Relaxed surfaces of TiMoZr2Si2 (P-4m2)

Miller indices refer to the conventional cell with roughly a = 3.8 Å, c = 7.2 Å. A slab's termination, or an adsorbate's site, needn't be the most stable one. Unless it was free, the lattice is the bulk crystal's, which may come from another functional.

A (001) slab (2 Mo, 4 Si, 2 Ti and 4 Zr atoms), relaxed in r2SCAN:
12
Lattice="3.7445 0 0 0 3.7445 0 0 0 27.7025" pbc="T T F"
Zr 0 1.872 7.662
Si 1.872 0 8.288
Mo 1.872 1.872 10.144
Ti 0 0 10.159
Si 0 1.872 12.032
Zr 1.872 0 12.839
Zr 0 1.872 14.863
Si 1.872 0 15.67
Ti 0 0 17.544
Mo 1.872 1.872 17.558
Si 0 1.872 19.414
Zr 1.872 0 20.041

A (111) slab (5 Mo, 10 Si, 5 Ti and 10 Zr atoms), relaxed in r2SCAN:
30
Lattice="5.2955 0 0 2.6478 7.8274 0 0 0 26.1917" pbc="T T F"
Si 1.246 1.332 7.444
Zr 3.921 1.97 7.872
Mo 2.472 7.017 8.191
Ti 5.226 7.007 8.18
Zr 6.589 3.954 8.537
Si 3.932 4.731 8.544
Si 3.959 0.431 10.062
Zr 1.312 1.174 10.253
Mo 5.355 6.019 10.587
Ti 2.712 6.053 10.576
Zr 4.025 3.116 10.924
Si 1.389 3.825 11.226
Si 4.039 7.341 12.472
Zr 4.039 0.274 12.775
Mo 2.739 5.14 13.096
Ti 5.386 5.14 13.096
Zr 1.391 2.179 13.417
Si 4.039 2.94 13.719
Si 6.685 6.456 14.965
Zr 4.025 7.165 15.267
Ti 2.712 4.228 15.616
Mo 5.355 4.262 15.605
Zr 3.96 1.279 15.939
Si 1.311 2.022 16.13
Si 3.932 5.55 17.648
Zr 6.589 6.327 17.655
Mo 2.472 3.264 18.001
Ti 5.226 3.274 18.012
Zr 1.273 0.484 18.32
Si 3.893 1.121 18.748

A (110) slab (5 Mo, 10 Si, 5 Ti and 10 Zr atoms), relaxed in r2SCAN with the first 12 atoms held:
30
Lattice="5.2955 0 0 0 7.366 0 0 0 26.9149" pbc="T T F"
Ti 0 0 11.472
Mo 2.648 0 11.472
Si 1.324 1.872 12.796
Zr 3.972 2.668 12.796
Zr 1.324 4.698 12.796
Si 3.972 5.494 12.796
Mo 0 0 14.119
Ti 2.648 0 14.119
Si 3.972 1.872 15.443
Zr 1.324 2.668 15.443
Zr 3.972 4.698 15.443
Si 1.324 5.494 15.443
Si 1.288 1.879 7.479
Si 4.007 5.487 7.479
Zr 3.972 2.673 7.635
Zr 1.323 4.693 7.635
Mo 0 0 8.76
Ti 2.648 0 8.756
Si 3.973 1.841 10.155
Zr 1.322 2.679 10.168
Zr 3.973 4.687 10.168
Si 1.322 5.525 10.155
Ti 0 0 16.725
Mo 2.648 0 16.823
Zr 4.014 2.591 18.024
Zr 1.282 4.775 18.024
Si 1.372 1.961 18.256
Si 3.924 5.405 18.256
Mo 0 0 19.121
Ti 2.648 0 19.469

A (112) slab (5 Mo, 10 Si, 5 Ti and 10 Zr atoms), relaxed in r2SCAN:
30
Lattice="5.2955 0 0 0 9.072 0 0 0 24.5646" pbc="T T F"
Zr 1.311 3.162 7.666
Si 3.956 3.809 7.864
Si 3.863 8.271 7.947
Mo 2.479 6.012 8.09
Ti 5.206 6.054 8.074
Zr 1.26 8.854 8.557
Zr 4.004 1.524 9.569
Si 1.381 2.113 10.099
Mo 0.099 4.434 10.117
Ti 2.732 4.464 10.143
Si 1.315 6.745 10.211
Zr 3.964 7.379 10.621
Zr 1.383 9.039 11.791
Si 4.034 0.614 12.256
Ti 0.084 2.89 12.282
Mo 2.728 2.89 12.282
Si 4.034 5.166 12.309
Zr 1.383 5.812 12.774
Zr 3.964 7.473 13.944
Mo 0.099 1.346 14.448
Ti 2.732 1.315 14.422
Si 1.315 8.106 14.354
Si 1.381 3.667 14.466
Zr 4.004 4.255 14.996
Zr 1.26 5.997 16.008
Mo 2.479 8.839 16.475
Ti 5.206 8.798 16.49
Si 3.863 6.58 16.618
Si 3.956 1.97 16.701
Zr 1.311 2.618 16.899
